Relaxed structures: R3m GeTe(11-20) on P21/c Ba2TiO4(10-1)

3 cells of GeTe(11-20) on 1 of Ba2TiO4(10-1), with [1-102] along [010]; the film is strained by +3.3% and +0.0% in the plane and −0.2% along its normal. The learned potential PET-MAD placed the film on the substrate, for up to three pairs of terminations. DFT then relaxed up to 6 Å on each side of the interface, with the rest of the substrate held and the rest of the film rigid, and the same atoms of each slab alone.

The strained slab of R3m GeTe(11-20) alone (33 Ge and 33 Te atoms), relaxed in r2SCAN+rVV10:
66
Lattice="7.6536 0 0 0 10.497 0 0 0 34.56" pbc="T T F"
Te 5.045 3.285 6.85
Te 7.596 6.781 6.848
Te 2.494 10.279 6.853
Ge 0.294 1.299 7.055
Ge 2.845 4.8 7.051
Ge 5.396 8.295 7.051
Ge 4.033 1.478 8.704
Ge 6.584 4.977 8.704
Ge 1.48 8.472 8.705
Te 1.238 3.236 8.851
Te 3.788 6.733 8.851
Te 6.338 10.231 8.851
Te 5.095 3.306 11.049
Te 7.647 6.804 11.049
Te 2.544 10.304 11.048
Ge 0.422 1.495 11.146
Ge 2.973 4.995 11.147
Ge 5.526 8.492 11.147
Ge 4.21 1.648 13.107
Te 1.299 3.294 13.109
Ge 6.761 5.147 13.107
Te 3.85 6.793 13.109
Ge 1.659 8.646 13.107
Te 6.401 10.292 13.109
Ge 0.383 1.648 15.192
Te 5.126 3.294 15.194
Ge 2.934 5.147 15.192
Te 0.023 6.793 15.194
Ge 5.486 8.646 15.192
Te 2.574 10.292 15.194
Ge 4.21 1.648 17.276
Te 1.299 3.294 17.278
Ge 6.761 5.147 17.276
Te 3.85 6.793 17.278
Ge 1.659 8.646 17.276
Te 6.401 10.292 17.278
Ge 0.383 1.648 19.361
Te 5.126 3.294 19.363
Ge 2.934 5.147 19.361
Te 0.023 6.793 19.363
Ge 5.486 8.646 19.361
Te 2.574 10.292 19.363
Ge 4.21 1.648 21.445
Te 1.299 3.294 21.447
Ge 6.761 5.147 21.445
Te 3.85 6.793 21.447
Ge 1.659 8.646 21.445
Te 6.401 10.292 21.447
Ge 0.406 1.499 23.426
Ge 2.958 4.998 23.426
Ge 5.509 8.497 23.426
Te 5.098 3.299 23.512
Te 7.649 6.798 23.512
Te 2.547 10.297 23.512
Te 1.238 3.244 25.73
Te 3.789 6.743 25.73
Te 6.34 10.242 25.73
Ge 4.022 1.502 25.895
Ge 6.574 5.001 25.895
Ge 1.471 8.5 25.895
Ge 0.271 1.335 27.536
Ge 2.823 4.835 27.536
Ge 5.374 8.334 27.536
Te 5.05 3.278 27.763
Te 7.601 6.777 27.763
Te 2.499 10.276 27.763
